Relaxed structures: Fm-3m TiN(100) on Im-3m Cr(110)

4 cells of TiN(100) on 3 of Cr(110), with [001] along [1-10]; the film is strained by +4.6% and −1.4% in the plane and −0.3% along its normal. The learned potential PET-MAD placed the film on the substrate, for up to three pairs of terminations. DFT then relaxed up to 6 Å on each side of the interface, with the rest of the substrate held and the rest of the film rigid, and the same atoms of each slab alone.

The interface (36 Cr, 24 N and 24 Ti atoms), relaxed in r2SCAN+rVV10:
84
Lattice="0 4.173 0 -8.8523 0 0 0 0 38.4" pbc="T T F"
Cr -7.377 0 7.661
Cr -4.426 0 7.661
Cr -1.475 0 7.661
Cr -5.902 2.087 7.661
Cr -2.951 2.087 7.661
Cr 0 2.087 7.661
Cr -5.902 0 9.748
Cr -2.951 0 9.748
Cr 0 0 9.748
Cr -7.377 2.087 9.748
Cr -4.426 2.087 9.748
Cr -1.475 2.087 9.748
Cr -7.377 0 11.835
Cr -4.426 0 11.835
Cr -1.475 0 11.835
Cr -5.902 2.087 11.835
Cr -2.951 2.087 11.835
Cr 0 2.087 11.835
Cr -2.951 0.012 13.92
Cr 0 0.012 13.92
Cr -7.378 2.075 13.92
Cr -4.426 2.075 13.92
Cr -1.475 2.108 13.92
Cr -5.902 4.151 13.918
Cr -1.476 0.073 16.014
Cr -5.902 2.014 16.01
Cr -2.943 2.127 16.001
Cr -0.009 2.127 16.001
Cr -7.369 4.133 15.999
Cr -4.435 4.133 15.999
Cr -8.81 0.091 18.06
Cr -2.993 0.089 18.058
Cr -7.413 1.997 18.054
Cr -4.391 1.995 18.054
Cr -1.476 2.286 18.134
Cr -5.902 3.976 18.126
N -8.12 1.03 20.111
N -3.692 1.032 20.111
N -1.48 3.027 20.258
N -5.906 3.208 20.252
Ti -1.482 0.947 20.417
Ti -5.904 1.117 20.414
Ti -8.126 3.117 20.39
Ti -3.688 3.119 20.391
Ti -8.117 1.031 22.413
Ti -3.696 1.032 22.413
N -1.48 1.012 22.428
N -5.907 1.051 22.426
N -8.12 3.118 22.416
Ti -5.908 3.144 22.422
N -3.694 3.119 22.416
Ti -1.48 3.093 22.426
N -8.119 1.032 24.52
Ti -5.906 1.036 24.493
N -3.694 1.032 24.52
Ti -1.48 1.028 24.493
Ti -8.12 3.118 24.491
N -5.907 3.122 24.525
Ti -3.692 3.118 24.491
N -1.48 3.115 24.526
Ti -8.122 1.032 26.628
N -5.905 1.031 26.601
Ti -3.696 1.032 26.628
N -1.478 1.031 26.601
N -8.118 3.118 26.601
Ti -5.909 3.119 26.628
N -3.692 3.118 26.601
Ti -1.482 3.119 26.628
N -8.117 1.03 28.72
Ti -5.905 1.03 28.699
N -3.691 1.03 28.72
Ti -1.479 1.03 28.699
Ti -8.118 3.116 28.699
N -5.904 3.116 28.72
Ti -3.692 3.116 28.699
N -1.478 3.116 28.72
Ti -8.116 1.029 30.687
Ti -3.69 1.029 30.687
Ti -5.903 3.116 30.687
Ti -1.477 3.116 30.687
N -5.902 1.031 30.857
N -1.476 1.031 30.857
N -8.115 3.118 30.857
N -3.689 3.118 30.857

The strained slab of Fm-3m TiN(100) alone (24 N and 24 Ti atoms), relaxed in r2SCAN+rVV10:
48
Lattice="0 4.173 0 -8.8523 0 0 0 0 24" pbc="T T F"
N -8.121 1.034 6.704
N -3.695 1.034 6.704
N -5.909 3.121 6.704
N -1.482 3.121 6.703
Ti -5.909 1.034 6.861
Ti -1.483 1.034 6.862
Ti -8.122 3.121 6.861
Ti -3.695 3.121 6.861
N -5.908 1.034 8.832
N -1.482 1.034 8.832
N -8.122 3.121 8.832
N -3.696 3.121 8.832
Ti -8.12 1.035 8.874
Ti -3.695 1.034 8.873
Ti -5.909 3.121 8.873
Ti -1.482 3.121 8.874
Ti -5.908 1.034 10.922
Ti -1.482 1.034 10.921
Ti -8.121 3.121 10.922
Ti -3.695 3.121 10.922
N -8.121 1.034 10.972
N -3.695 1.034 10.972
N -5.909 3.121 10.972
N -1.483 3.121 10.973
N -5.906 1.034 13.039
N -1.48 1.034 13.039
N -8.119 3.121 13.039
N -3.693 3.121 13.039
Ti -8.123 1.035 13.066
Ti -3.697 1.035 13.066
Ti -5.91 3.122 13.066
Ti -1.484 3.122 13.066
Ti -5.906 1.033 15.137
Ti -1.48 1.033 15.137
Ti -8.12 3.119 15.137
Ti -3.693 3.119 15.137
N -8.119 1.032 15.159
N -3.693 1.032 15.159
N -5.906 3.119 15.159
N -1.48 3.119 15.159
Ti -8.118 1.032 17.125
Ti -3.692 1.032 17.125
Ti -5.905 3.119 17.125
Ti -1.478 3.119 17.125
N -5.903 1.034 17.295
N -1.477 1.034 17.295
N -8.116 3.12 17.295
N -3.69 3.12 17.295
